Relaxed structures from a DFT study of Hf on Al's site in GaAl7N8 (Cm)

They can include metastable forms and reference structures, such as a clean host or a free molecule. Learned potentials proposed many of the starting structures, and made any amorphous part.

A periodic cell (Al27Ga4HfN32, charge +1), relaxed in r2SCAN:
64
Lattice="-5.0094 -6.2314 -5.3961 5.0094 -6.2314 5.3961 -5.0098 -6.2314 5.3975" pbc="T T T"
Al -5.051 -7.815 -2.712
Al -2.491 -9.403 -1.799
N -4.381 -9.337 -1.841
N -4.496 -6.23 -1.797
Hf -2.454 -6.227 -1.806
N -6.915 -12.461 0.019
Al -5.005 -12.461 0.001
N -6.965 -9.322 -0.013
Ga -5.015 -9.339 -0.004
N -1.905 -9.337 0.001
Al 0.003 -9.345 0.002
N -1.904 -3.123 0.001
N -1.919 -6.229 0.138
Al -7.516 -10.877 0.857
N -4.385 -10.933 0.903
Al -2.499 -10.904 0.89
N 0.614 -10.87 0.926
N -4.396 -7.751 0.927
N 0.62 -7.835 0.936
N 0.62 -4.626 0.936
N 0.613 -1.59 0.926
Al -2.507 -7.821 0.963
Al -2.507 -4.638 0.963
N -6.86 -14.134 2.635
N -6.86 -10.79 2.636
Al -4.956 -14.06 2.675
N -1.93 -14.023 2.693
Al -4.956 -10.863 2.676
N -1.93 -10.899 2.693
Al -0.041 -10.877 2.684
Al -5.006 -7.778 2.711
N -1.892 -7.8 2.733
Al 0.003 -7.789 2.713
N -1.892 -4.659 2.733
Al 0.003 -4.672 2.713
N -4.41 -15.59 3.606
Al -2.515 -15.573 3.599
N -4.447 -12.462 3.553
Al -2.51 -12.461 3.593
N 0.628 -9.355 3.555
N -4.41 -9.333 3.606
Al -2.514 -9.35 3.6
Al 2.519 -9.29 3.598
N -4.372 -6.231 3.561
Al -2.482 -6.23 3.605
N 0.59 -6.231 3.599
Al 2.492 -6.23 3.595
Ga -4.959 -12.462 5.442
N -1.936 -12.461 5.4
Al -0.042 -12.462 5.434
N -1.955 -9.37 5.383
Ga -0.005 -9.354 5.392
Al -5.006 -9.348 5.4
N 3.054 -6.23 5.39
Al -2.5 -14.018 6.314
Al -2.501 -10.905 6.313
N 0.613 -10.942 6.323
Al -2.507 -7.815 6.252
N 0.624 -7.758 6.299
Al 2.509 -7.787 6.286
N -1.892 -13.993 8.1
N -1.892 -10.931 8.1
Al 0.004 -10.914 8.108
Ga -0.004 -12.461 10.789

A periodic cell (Al27Ga4HfN32, charge -1), relaxed in r2SCAN:
64
Lattice="-5.0094 -6.2314 -5.3961 5.0094 -6.2314 5.3961 -5.0098 -6.2314 5.3975" pbc="T T T"
Al -4.984 -7.81 -2.714
N -4.475 -6.23 -1.855
N -4.359 -9.352 -1.845
Al -2.475 -9.391 -1.788
Al -7.504 -9.339 -1.798
Hf -2.287 -6.23 -1.672
Ga -9.998 -12.462 0.006
N -6.906 -12.462 0.013
N -1.928 -12.465 0.004
Ga -5.043 -9.386 -0.022
N -6.975 -9.34 -0.02
N -1.898 -9.325 0.017
N -1.897 -3.14 0.014
Al -4.77 -6.233 0.084
N -2.775 -6.236 0.275
Al -7.506 -10.88 0.873
N -4.365 -10.943 0.872
Al -2.479 -10.907 0.901
N 0.629 -10.855 0.904
N 0.669 -7.787 0.915
N 0.68 -4.666 0.923
N 0.631 -1.605 0.905
N -4.519 -7.909 1.01
Al -2.626 -7.865 1.01
Al -2.622 -4.603 1.008
N -6.817 -14.143 2.637
N -6.818 -10.783 2.633
N -1.849 -14.068 2.674
Al -4.888 -14.033 2.668
Al -4.89 -10.896 2.672
N -1.85 -10.86 2.675
Al 0.024 -10.884 2.682
N -1.875 -7.806 2.733
Al 0.027 -7.778 2.669
N -1.874 -4.659 2.732
Al 0.03 -4.683 2.672
Al -5.039 -7.812 2.755
N -4.15 -12.466 3.351
N 0.651 -9.34 3.547
N -4.39 -15.573 3.62
Al -2.322 -12.464 3.581
N -4.389 -9.355 3.622
Al -2.494 -9.357 3.602
Al 2.534 -9.304 3.604
N -4.372 -6.233 3.559
Al -2.474 -6.233 3.588
N 0.59 -6.231 3.597
Al 2.485 -6.232 3.612
Ga -5.008 -12.448 5.214
Al -4.986 -15.52 5.409
N -1.787 -12.463 5.404
Al -4.985 -9.405 5.411
N -1.96 -9.354 5.379
Ga -0.03 -9.311 5.371
Al 0.017 -6.232 5.39
Al -2.445 -13.984 6.294
Al -2.438 -10.941 6.297
Al -2.495 -7.814 6.269
N 0.645 -7.754 6.267
Al 2.53 -7.791 6.296
N 0.494 -10.789 6.404
N -1.91 -13.991 8.131
N -1.907 -10.934 8.133
Al -0.028 -10.886 8.15

A periodic cell (Al27Ga4HfN32, charge -1, atomic moments summing to 1.2 μB), relaxed in r2SCAN:
64
Lattice="-5.0094 -6.2314 -5.3961 5.0094 -6.2314 5.3961 -5.0098 -6.2314 5.3975" pbc="T T T"
Al -4.964 -7.793 -2.702
N -4.365 -9.35 -1.841
Al -2.48 -9.385 -1.813
N -4.416 -6.232 -1.783
Hf -2.16 -6.232 -1.678
N -6.911 -12.463 0.007
Al -4.998 -12.463 0.016
Ga -5.017 -9.352 -0.009
N -6.96 -9.307 -0.023
N -1.918 -9.339 0.008
Al -4.966 -6.232 0.024
N -1.918 -3.124 0.007
N -2.102 -6.232 0.376
Al -7.525 -10.868 0.84
N -4.376 -10.926 0.9
Al -2.49 -10.909 0.902
N 0.607 -10.856 0.893
N 0.63 -7.795 0.934
N 0.63 -4.668 0.934
N 0.606 -1.608 0.893
Al -2.551 -7.853 1.016
N -4.436 -7.791 0.953
Al -2.551 -4.61 1.016
N -6.855 -14.189 2.555
N -6.855 -10.737 2.555
Al -4.967 -14.055 2.7
N -1.851 -14.038 2.679
Al -4.967 -10.871 2.7
N -1.851 -10.888 2.679
Al 0.045 -10.902 2.695
Al -5.018 -7.787 2.724
Al 0.011 -7.787 2.699
Al 0.01 -4.676 2.699
N -1.882 -7.825 2.77
N -1.882 -4.638 2.769
N -4.261 -12.463 3.396
N -4.388 -15.596 3.601
Al -2.496 -15.549 3.602
Al -2.414 -12.463 3.566
Al -2.496 -9.377 3.602
N -4.388 -9.33 3.601
N 0.644 -9.344 3.556
Al 2.53 -9.31 3.583
N -4.37 -6.232 3.558
Al -2.474 -6.232 3.596
N 0.588 -6.232 3.608
Al 2.486 -6.232 3.604
Ga -5.077 -12.463 5.311
Al -5.016 -15.519 5.387
N -1.875 -12.463 5.392
Al -5.016 -9.408 5.387
N -1.951 -9.387 5.374
Ga -0.008 -9.342 5.387
Ga -5.006 -6.232 5.392
N 3.064 -6.232 5.393
Al -2.516 -7.827 6.236
Al -2.497 -13.996 6.303
Al -2.497 -10.93 6.303
N 0.573 -10.904 6.349
N 0.633 -7.769 6.297
Al 2.519 -7.786 6.299
N -1.898 -13.984 8.109
N -1.898 -10.942 8.108
Al -0.009 -10.908 8.12

A periodic cell (Al27Ga4HfN32, charge -3), relaxed in r2SCAN:
64
Lattice="-5.0094 -6.2314 -5.3961 5.0094 -6.2314 5.3961 -5.0098 -6.2314 5.3975" pbc="T T T"
Al -4.96 -7.8 -2.723
N -4.5 -6.232 -1.872
N -4.368 -9.354 -1.831
Al -2.485 -9.373 -1.811
Al -7.495 -9.335 -1.813
Hf -2.123 -6.232 -1.598
Ga -10.011 -12.463 0.003
Al -5.013 -12.463 0.034
N -1.944 -12.463 0.016
Ga -5.037 -9.397 -0.005
N -1.939 -9.356 0.012
N -6.961 -9.338 -0.045
Al -0.017 -9.193 -0.012
Al -4.743 -6.232 0.042
Al -0.017 -3.271 -0.012
N -1.939 -3.107 0.012
N -2.801 -6.232 0.276
Al -7.543 -10.868 0.85
N -4.386 -10.948 0.912
Al -2.505 -10.913 0.918
N 0.594 -10.833 0.866
N 0.593 -1.631 0.866
N -4.516 -7.909 1.008
Al -2.603 -7.86 0.975
N 0.751 -7.821 0.992
Al -2.603 -4.604 0.975
N 0.751 -4.643 0.992
N -6.86 -14.19 2.554
N -6.86 -10.736 2.554
N -1.836 -14.068 2.67
N -1.836 -10.858 2.67
Al 0.049 -10.895 2.673
N -1.861 -7.803 2.712
Al 0.047 -7.782 2.686
N -1.861 -4.66 2.713
Al 0.047 -4.681 2.686
Al -4.965 -14.035 2.75
Al -4.965 -10.892 2.751
Al -5.024 -7.813 2.754
N -4.128 -12.463 3.314
N -4.367 -15.59 3.618
Al -2.313 -12.463 3.581
Al -2.486 -9.36 3.583
N -4.367 -9.336 3.618
N 0.641 -9.341 3.565
Al 2.524 -9.322 3.585
N -4.364 -6.232 3.551
Al -2.469 -6.232 3.567
N 0.588 -6.232 3.631
Al 2.487 -6.232 3.626
Ga -5.015 -12.463 5.198
N -1.776 -12.463 5.409
N -1.952 -9.357 5.352
Ga -0.028 -9.298 5.391
N -1.918 -6.232 5.384
Al -2.534 -7.826 6.246
Al -2.409 -13.994 6.31
Al -2.409 -10.932 6.31
Al 2.505 -7.782 6.314
N 0.623 -7.747 6.308
N 0.493 -10.786 6.404
N -1.886 -13.982 8.156
N -1.886 -10.944 8.156
Al -0.015 -10.881 8.15

A periodic cell (Al27Ga4HfN32, charge -3, atomic moments summing to 1 μB), relaxed in r2SCAN:
64
Lattice="-5.0094 -6.2314 -5.3961 5.0094 -6.2314 5.3961 -5.0098 -6.2314 5.3975" pbc="T T T"
Al -4.933 -7.831 -2.73
N -4.549 -6.232 -1.869
N -4.381 -9.384 -1.82
Al -2.504 -9.405 -1.798
Hf -2.176 -6.232 -1.719
N -1.948 -12.463 0.017
Ga -5.046 -9.402 0.01
N -6.975 -9.323 -0.045
N -1.922 -9.342 0.012
N -1.922 -3.121 0.012
Al -5.022 -12.463 0.052
Al -4.719 -6.232 0.069
N -2.735 -6.232 0.245
Al -7.537 -10.858 0.85
N -4.379 -10.951 0.92
Al -2.497 -10.908 0.93
N 0.605 -10.841 0.858
N 0.605 -1.622 0.858
N -4.499 -7.909 1.009
Al -2.609 -7.856 0.981
N 0.694 -7.797 0.953
N 0.693 -4.667 0.953
Al -2.609 -4.608 0.981
N -6.931 -14.243 2.568
N -6.931 -10.683 2.568
N -1.786 -14.098 2.654
Al 0.076 -10.864 2.666
N -1.786 -10.828 2.654
N -1.888 -7.803 2.724
Al 0.015 -7.772 2.681
N -1.888 -4.66 2.724
Al 0.015 -4.692 2.682
Al -4.978 -13.891 2.757
Al -4.977 -11.035 2.757
Al -5.038 -7.834 2.75
N -3.9 -12.463 3.434
N -4.384 -6.232 3.546
N -4.399 -15.546 3.607
Al -2.509 -15.546 3.578
Al -2.116 -12.463 3.598
N -4.399 -9.38 3.607
Al -2.509 -9.38 3.578
N 0.629 -9.311 3.576
Al 2.505 -9.29 3.598
Al -2.49 -6.232 3.577
N 0.571 -6.232 3.63
Al 2.472 -6.232 3.628
Ga -4.953 -12.463 5.123
Al -5.012 -15.473 5.385
Al -5.012 -9.453 5.385
N -1.965 -9.371 5.351
Ga -0.037 -9.293 5.406
Ga -5.009 -6.232 5.393
N -1.926 -6.232 5.393
N -1.721 -12.463 5.458
Al -2.527 -7.837 6.246
Al -2.433 -13.982 6.306
Al -2.433 -10.944 6.306
Al 2.512 -7.787 6.327
N 0.63 -7.743 6.316
N 0.511 -10.786 6.405
N -1.906 -13.972 8.148
N -1.906 -10.954 8.148
Al -0.029 -10.861 8.146

A periodic cell (Al27Ga4HfN32, charge -2, atomic moments summing to 0.5 μB), relaxed in r2SCAN:
64
Lattice="-5.0094 -6.2314 -5.3961 5.0094 -6.2314 5.3961 -5.0098 -6.2314 5.3975" pbc="T T T"
Al -4.972 -7.793 -2.712
N -4.469 -6.231 -1.86
N -4.367 -9.351 -1.842
Al -2.482 -9.376 -1.806
Hf -2.148 -6.229 -1.594
Al -5.007 -12.462 0.006
N -1.939 -12.462 0.006
Ga -5.046 -9.391 -0.021
N -6.974 -9.337 -0.037
N -1.919 -9.336 0.012
Al 0.003 -9.256 0.004
Al 0.004 -3.205 0.004
N -1.918 -3.124 0.012
Al -4.759 -6.231 0.057
N -2.808 -6.231 0.297
Al -7.527 -10.875 0.859
N -4.375 -10.945 0.884
Al -2.492 -10.908 0.904
N 0.608 -10.848 0.887
N 0.608 -1.613 0.888
N -4.529 -7.912 1.008
Al -2.625 -7.862 0.994
N 0.707 -7.809 0.95
N 0.706 -4.653 0.95
Al -2.625 -4.599 0.993
N -6.836 -14.172 2.581
N -6.837 -10.753 2.581
N -1.85 -14.062 2.67
Al -4.932 -14.037 2.692
Al -4.933 -10.887 2.692
N -1.85 -10.861 2.67
Al 0.038 -10.901 2.684
N -1.872 -7.807 2.722
Al 0.033 -7.784 2.676
N -1.872 -4.654 2.72
Al 0.033 -4.678 2.676
Al -5.04 -7.811 2.754
N -4.169 -12.462 3.34
N -4.386 -15.578 3.62
Al -2.497 -15.565 3.588
Al -2.338 -12.462 3.579
Al -2.497 -9.36 3.59
N -4.386 -9.347 3.62
N 0.642 -9.343 3.553
Al 2.527 -9.317 3.59
N -4.372 -6.231 3.553
Al -2.476 -6.23 3.571
N 0.583 -6.231 3.607
Al 2.48 -6.231 3.616
Ga -5.014 -12.463 5.237
N -1.789 -12.462 5.401
N -1.964 -9.354 5.36
Ga -0.036 -9.303 5.375
Ga -5 -6.231 5.398
N -1.911 -6.231 5.39
Al -2.429 -13.989 6.299
Al -2.429 -10.935 6.299
Al -2.518 -7.817 6.256
Al 2.517 -7.785 6.3
N 0.634 -7.747 6.279
N 0.48 -10.781 6.404
N -1.906 -13.985 8.14
N -1.906 -10.939 8.14
Al -0.03 -10.882 8.149

A periodic cell (Al27Ga4HfN32, atomic moments summing to 0.5 μB), relaxed in r2SCAN:
64
Lattice="-5.0094 -6.2314 -5.3961 5.0094 -6.2314 5.3961 -5.0098 -6.2314 5.3975" pbc="T T T"
Ga -5.008 -6.23 -5.393
Al -5.042 -7.793 -2.702
Hf -2.438 -6.231 -1.962
Al -7.512 -9.36 -1.778
Al -2.489 -9.411 -1.793
N -4.383 -9.338 -1.838
N -4.544 -6.23 -1.759
N -6.978 -9.364 0.013
Ga -5.03 -9.35 0.003
N -1.909 -9.337 0.003
Al -0.003 -9.335 -0.003
Ga 0.003 -6.23 0.039
N -1.909 -3.124 0.003
Al -0.003 -3.125 -0.003
N -1.96 -6.23 0.121
Al -7.548 -10.963 0.915
N -4.365 -10.933 0.898
Al -2.485 -10.901 0.899
N 0.569 -10.855 0.915
N -4.412 -7.762 0.936
Al -2.521 -7.807 0.942
N 0.613 -7.824 0.926
Al -2.521 -4.654 0.943
N 0.613 -4.637 0.926
N 0.57 -1.605 0.916
N -6.79 -14.209 2.643
N -6.79 -10.714 2.643
Al -4.924 -14.078 2.674
N -1.934 -14.028 2.709
N -1.934 -10.894 2.71
Al -0.033 -10.899 2.694
Al -4.925 -10.845 2.674
Al -5.007 -7.777 2.717
N -1.89 -7.805 2.713
Al 0.002 -7.793 2.703
N -1.89 -4.655 2.714
Al 0.002 -4.668 2.703
N -4.391 -15.603 3.611
N -4.452 -12.462 3.553
Al -2.507 -12.462 3.608
N 0.626 -9.354 3.558
N -4.391 -9.32 3.611
Al -2.503 -9.331 3.618
Al 2.521 -9.28 3.604
N -4.37 -6.23 3.565
Al -2.473 -6.23 3.583
N 0.601 -6.23 3.584
Al 2.495 -6.23 3.597
N -1.943 -12.461 5.417
Al -0.038 -12.461 5.441
N -1.968 -9.327 5.409
Ga -0.02 -9.341 5.399
N -1.862 -6.23 5.352
Al 0.024 -6.23 5.386
N 3.06 -6.23 5.393
Al -2.506 -14.032 6.311
Al -2.506 -10.891 6.311
N 0.598 -10.929 6.332
N 0.645 -7.759 6.294
Al 2.524 -7.791 6.294
Al -2.538 -7.729 6.312
N -1.894 -13.984 8.102
N -1.894 -10.939 8.102
Al 0.002 -10.915 8.113

A periodic cell (Al27Ga4HfN32, charge +1), relaxed in r2SCAN:
64
Lattice="-5.0094 -6.2314 -5.3961 5.0094 -6.2314 5.3961 -5.0098 -6.2314 5.3975" pbc="T T T"
Al -5.006 -7.78 -2.699
N -4.377 -9.342 -1.861
Al -2.485 -9.35 -1.817
N -4.419 -6.225 -1.794
Al -2.52 -6.258 -1.746
N -6.931 -9.229 -0.069
Ga -4.96 -9.308 -0.028
N -1.935 -9.347 -0.008
Al -0.038 -9.321 -0.016
N -1.956 -6.238 0.032
Ga -0.005 -6.229 0.008
N -1.897 -3.104 0.034
Al 0.006 -3.115 0.013
Hf -7.448 -10.912 0.906
N -4.465 -10.941 0.926
Al -2.527 -10.899 0.905
N 0.539 -10.868 0.924
Al -2.502 -7.799 0.912
N 0.617 -7.83 0.92
N -4.39 -7.745 0.93
Al -2.495 -4.667 0.915
N 0.614 -4.639 0.925
N 0.619 -1.581 0.921
N -6.91 -14.004 2.7
Al -5.009 -14.015 2.702
N -1.891 -14.002 2.688
N -1.931 -10.9 2.702
Al -0.042 -10.902 2.734
Al -5.01 -7.79 2.702
N -1.891 -7.816 2.687
Al 0.005 -7.798 2.696
N -1.9 -4.668 2.717
Al 0.002 -4.673 2.699
N -6.864 -10.907 2.845
Al -4.958 -10.905 2.756
Al -2.522 -15.547 3.54
Al -2.491 -6.262 3.542
N -4.422 -15.576 3.599
N -4.375 -12.476 3.57
Al -2.486 -12.465 3.605
N 0.626 -9.352 3.559
N -4.41 -9.332 3.612
Al -2.512 -9.343 3.6
N -4.385 -6.231 3.556
N 0.601 -6.235 3.577
Al 2.497 -6.224 3.576
Al 2.516 -9.315 3.653
N -1.856 -6.353 5.326
Al 0.004 -12.453 5.408
N -1.897 -12.44 5.399
N -1.954 -9.372 5.393
Ga -0.003 -9.356 5.404
Al 0.055 -6.274 5.37
Ga 4.964 -6.26 5.373
N 3.018 -6.226 5.386
Al -2.507 -13.959 6.306
Al -2.504 -10.909 6.306
N 0.626 -10.938 6.325
Al -2.503 -7.843 6.303
N 0.623 -7.769 6.327
Al 2.508 -7.785 6.309
N -1.9 -14.023 8.098
N -1.893 -10.907 8.095
Al 0.004 -10.904 8.095

A periodic cell (Al27Ga4HfN32, charge -1), relaxed in r2SCAN:
64
Lattice="-5.0094 -6.2314 -5.3961 5.0094 -6.2314 5.3961 -5.0098 -6.2314 5.3975" pbc="T T T"
Al -5.009 -7.816 -2.649
Al -2.515 -9.359 -1.762
N -4.424 -6.243 -1.786
Al -2.469 -3.098 -1.754
N -4.417 -9.355 -1.732
Al -2.534 -6.283 -1.728
N -7.219 -9.097 -0.223
N -1.859 -9.351 0.004
Al -5.006 -6.235 0.005
N -1.943 -6.248 0.041
N -1.88 -3.107 0.031
Ga -5.099 -9.394 0.285
Al -2.381 -10.944 0.902
Hf -7.266 -10.797 0.899
N 0.585 -10.844 0.934
Al -2.474 -7.815 0.912
N 0.579 -7.772 0.925
N -4.339 -7.7 0.921
Al -2.495 -4.681 0.9
N -4.185 -11.18 0.954
N 0.609 -4.621 0.955
N 0.645 -1.589 0.953
N -1.892 -13.974 2.641
Al -4.986 -10.836 2.632
N -6.924 -14.021 2.713
Al -5.022 -13.991 2.686
N -1.852 -10.892 2.724
Al 0.026 -10.904 2.723
Al -5.018 -7.846 2.658
N -1.876 -7.817 2.7
Al 0.012 -7.795 2.696
N -1.906 -4.664 2.697
Al 0.003 -4.651 2.75
N -6.903 -10.959 2.923
Al -2.589 -15.519 3.448
N -4.481 -15.577 3.521
N -4.37 -6.25 3.537
Al -2.48 -6.258 3.544
N -4.388 -12.443 3.56
Al -2.494 -12.446 3.585
Al -2.489 -9.353 3.602
N -4.376 -9.337 3.633
N 0.648 -9.342 3.566
N 0.621 -6.244 3.572
Al 2.518 -6.228 3.576
N -1.807 -6.337 5.325
N 3.141 -6.26 5.342
Al -4.951 -15.54 5.365
Ga -5.019 -12.424 5.385
N -1.901 -12.401 5.397
N -1.94 -9.356 5.402
Ga 0.004 -9.376 5.397
Al -4.985 -9.338 5.415
Al 0.117 -6.311 5.37
Ga -4.955 -6.246 5.384
Al -2.55 -13.923 6.276
Al -2.514 -10.886 6.312
N 0.624 -10.948 6.312
Al -2.484 -7.819 6.312
N 0.64 -7.821 6.313
Al 2.53 -7.766 6.276
N -1.918 -14.014 8.079
N -1.91 -10.904 8.096
Al -0.014 -10.922 8.079

A periodic cell (Al27Ga4HfN32, charge -1, atomic moments summing to 1.2 μB), relaxed in r2SCAN:
64
Lattice="-5.0094 -6.2314 -5.3961 5.0094 -6.2314 5.3961 -5.0098 -6.2314 5.3975" pbc="T T T"
Al -5.004 -7.792 -2.685
Al -2.481 -9.353 -1.785
N -4.366 -9.328 -1.821
N -4.417 -6.236 -1.792
Al -2.474 -3.108 -1.755
Al -2.523 -6.27 -1.739
N -7.116 -9.025 -0.195
Ga -5.085 -9.421 0.037
N -1.877 -9.36 0.002
N -1.962 -6.257 0.046
Al -5.004 -6.245 0.009
Ga -0.021 -6.213 0.015
N -1.893 -3.104 0.036
Al 0.009 -3.109 0.025
Hf -7.153 -10.802 0.848
Al -2.437 -10.927 0.921
N 0.631 -10.852 0.906
N -4.386 -7.775 0.901
Al -2.505 -7.83 0.91
N 0.578 -7.787 0.938
Al -2.501 -4.678 0.906
N 0.621 -1.587 0.934
N -4.284 -11.078 1.013
N 0.595 -4.631 0.958
N -1.886 -13.974 2.644
N -6.906 -14.015 2.71
Al -5.008 -13.994 2.686
N -1.851 -10.896 2.722
Al 0.043 -10.899 2.695
Al -5.014 -7.837 2.665
N -1.888 -7.824 2.689
Al 0.003 -7.794 2.706
N -1.92 -4.665 2.705
Al -4.957 -10.888 2.751
Al -0.014 -4.656 2.765
N -6.85 -10.948 2.93
N -4.459 -15.574 3.544
Al -2.565 -15.513 3.481
N -4.383 -6.255 3.529
N -4.362 -12.473 3.596
Al -2.469 -12.454 3.605
Al -2.486 -9.354 3.608
N -4.38 -9.335 3.637
N 0.643 -9.343 3.567
Al -2.49 -6.271 3.559
N 0.626 -6.242 3.576
Al 2.518 -6.228 3.587
N -1.852 -6.437 5.315
Al -4.963 -15.558 5.381
N -1.895 -12.392 5.41
N -1.944 -9.377 5.408
Ga 0.002 -9.357 5.403
Ga -4.964 -6.225 5.382
Al 0.045 -6.245 5.36
N 3.104 -6.236 5.366
Al -2.551 -13.903 6.301
Al -2.52 -10.892 6.32
N 0.623 -10.946 6.312
Al -2.507 -7.845 6.314
N 0.632 -7.775 6.307
Al 2.519 -7.763 6.28
N -1.908 -14.022 8.092
N -1.895 -10.909 8.098
Al -0.001 -10.92 8.083

A periodic cell (Al27Ga4HfN32, charge -3), relaxed in r2SCAN:
64
Lattice="-5.0094 -6.2314 -5.3961 5.0094 -6.2314 5.3961 -5.0098 -6.2314 5.3975" pbc="T T T"
Al -4.967 -7.802 -2.684
N -4.247 -9.289 -1.872
Al -2.394 -9.34 -1.788
N -4.408 -6.238 -1.793
Al -2.514 -6.25 -1.77
Al -2.475 -3.11 -1.761
Al -4.978 -12.394 -0.035
N -1.779 -9.352 -0.004
Al -4.974 -6.272 0.002
N -1.948 -6.231 0.011
Ga -0.024 -6.176 0.027
N -1.898 -3.1 0.037
Al 0.007 -3.11 0.031
Ga -5.024 -9.506 0.093
Hf -7.133 -10.715 0.796
Al -2.341 -10.917 0.928
N 0.549 -10.919 0.941
Al -2.417 -7.825 0.897
N -4.264 -7.715 0.899
Al -2.508 -4.685 0.889
N 0.62 -1.595 0.923
N 0.502 -7.681 1.024
N 0.593 -4.61 0.98
N -4.155 -11.14 1.075
Al -5.011 -13.977 2.65
Al -5.022 -7.891 2.592
N -6.89 -13.98 2.687
N -1.869 -14.01 2.671
Al -4.953 -10.868 2.723
Al 0.046 -10.908 2.704
N -1.89 -7.832 2.717
N -1.94 -4.681 2.68
N -1.836 -10.907 2.771
Al -0.012 -7.764 2.758
Al -0.024 -4.611 2.849
N -6.848 -10.93 2.911
N -4.54 -15.59 3.396
Al -2.62 -15.551 3.474
N -4.398 -6.277 3.505
N -4.358 -12.477 3.608
Al -2.47 -12.478 3.619
Al -2.486 -9.362 3.623
N 0.642 -9.338 3.574
Al -2.511 -6.278 3.564
N 0.636 -6.22 3.6
Al 2.514 -6.232 3.602
N -4.373 -9.339 3.65
N -2.811 -15.328 5.225
N -1.871 -6.422 5.313
Al -4.74 -15.534 5.367
N -1.881 -12.446 5.428
N -1.948 -9.386 5.428
Ga 0 -9.344 5.41
N 3.122 -6.254 5.366
Ga -4.956 -6.235 5.37
Al -2.599 -13.939 6.326
N 0.619 -10.951 6.273
Al -2.529 -10.915 6.33
Al -2.511 -7.823 6.309
Al 2.516 -7.755 6.287
N 0.633 -7.749 6.276
Al -0.017 -10.953 8.04
N -1.924 -14.019 8.107
N -1.896 -10.939 8.09

A periodic cell (Al27Ga4HfN32, charge -3, atomic moments summing to 1 μB), relaxed in r2SCAN:
64
Lattice="-5.0094 -6.2314 -5.3961 5.0094 -6.2314 5.3961 -5.0098 -6.2314 5.3975" pbc="T T T"
Al -4.979 -7.817 -2.673
N -4.302 -9.327 -1.83
Al -2.419 -9.341 -1.78
N -4.409 -6.26 -1.778
Al -2.524 -6.247 -1.752
N -1.72 -9.308 -0.038
Al -4.993 -6.287 0.009
N -1.969 -6.238 0.033
Ga -0.037 -6.183 0.007
Al -0.004 -3.124 0.003
Al -4.98 -12.325 0.086
Ga -4.968 -9.584 0.128
N -1.905 -3.091 0.053
Al -2.138 -10.899 0.917
N 0.49 -10.92 0.947
Hf -7.192 -10.825 0.859
N -4.326 -7.777 0.897
Al -2.445 -7.847 0.887
Al -2.514 -4.673 0.895
N 0.618 -1.625 0.931
N -3.918 -11.029 1.015
N 0.514 -7.672 1.029
N 0.593 -4.619 0.958
Al -5.035 -13.953 2.638
Al -4.975 -10.921 2.587
Al -5.016 -7.861 2.631
N -6.922 -13.984 2.685
N -1.873 -13.999 2.677
Al 0.073 -10.906 2.745
N -1.909 -7.838 2.692
N -1.923 -4.666 2.69
N -1.787 -10.903 2.804
Al -0.029 -7.746 2.769
Al -0.005 -4.639 2.79
N -6.926 -10.895 2.96
N -4.525 -15.571 3.396
Al -2.625 -15.535 3.479
N -4.399 -6.257 3.485
Al -2.517 -6.277 3.528
N -4.364 -12.466 3.592
Al -2.473 -12.458 3.61
N -4.402 -9.362 3.615
Al -2.505 -9.373 3.606
N 0.633 -9.311 3.585
N 0.609 -6.205 3.641
Al 2.498 -6.228 3.611
Al 2.516 -9.311 3.66
N -2.749 -15.359 5.25
N -1.944 -6.437 5.26
N 3.175 -6.279 5.343
Al -4.718 -15.513 5.359
N -1.892 -12.449 5.426
N -1.955 -9.389 5.419
Ga -0.007 -9.329 5.411
Ga -4.924 -6.27 5.36
Al -2.613 -13.934 6.325
N 0.609 -10.956 6.275
Al -2.528 -10.916 6.318
Al -2.518 -7.834 6.293
N 0.636 -7.739 6.282
Al 2.521 -7.739 6.294
Al -0.03 -10.931 8.042
N -1.916 -14.017 8.094
N -1.913 -10.929 8.089

A periodic cell (Al27Ga4HfN32, charge -2, atomic moments summing to 0.5 μB), relaxed in r2SCAN:
64
Lattice="-5.0094 -6.2314 -5.3961 5.0094 -6.2314 5.3961 -5.0098 -6.2314 5.3975" pbc="T T T"
Al -4.967 -7.805 -2.685
N -4.282 -9.319 -1.854
Al -2.407 -9.347 -1.782
N -4.406 -6.241 -1.791
Al -2.514 -6.247 -1.769
Al -2.47 -3.101 -1.761
N -1.786 -9.354 -0.002
Al -4.978 -6.277 0.006
N -1.964 -6.233 0.017
Ga -0.036 -6.184 0.024
N -1.892 -3.105 0.033
Al 0.011 -3.104 0.019
Ga -5.016 -9.483 0.06
Hf -7.154 -10.713 0.803
Al -2.36 -10.915 0.921
N 0.579 -10.916 0.947
N -4.31 -7.761 0.91
Al -2.435 -7.834 0.897
Al -2.507 -4.681 0.898
N 0.63 -1.593 0.921
N 0.491 -7.678 1.027
N 0.602 -4.61 0.953
N -4.19 -11.115 1.053
Al -5.001 -7.841 2.643
N -6.903 -13.986 2.689
Al -5.02 -13.989 2.659
N -1.864 -14.01 2.671
Al -4.925 -10.906 2.745
Al 0.038 -10.91 2.708
N -1.902 -7.826 2.716
N -1.918 -4.668 2.693
N -1.847 -10.909 2.758
Al -0.022 -7.768 2.76
Al 0.002 -4.632 2.776
N -6.83 -10.92 2.892
N -4.545 -15.593 3.409
Al -2.629 -15.539 3.472
N -4.381 -6.255 3.525
N -4.355 -12.493 3.61
Al -2.463 -12.482 3.619
Al -2.488 -9.361 3.615
N -4.381 -9.341 3.632
N 0.647 -9.34 3.572
Al -2.492 -6.264 3.562
N 0.626 -6.216 3.606
Al 2.513 -6.231 3.597
N -2.814 -15.309 5.227
N -1.839 -6.39 5.32
Al -4.751 -15.527 5.371
N -1.88 -12.441 5.423
N -1.942 -9.375 5.417
Ga 0.006 -9.359 5.408
N 3.114 -6.254 5.367
Ga -4.964 -6.231 5.383
Al 0.074 -6.218 5.385
Al -2.62 -13.915 6.326
N 0.621 -10.962 6.285
Al -2.518 -10.907 6.317
Al -2.501 -7.819 6.303
N 0.642 -7.771 6.292
Al 2.528 -7.766 6.291
Al -0.025 -10.948 8.046
N -1.905 -14.019 8.095
N -1.905 -10.936 8.086
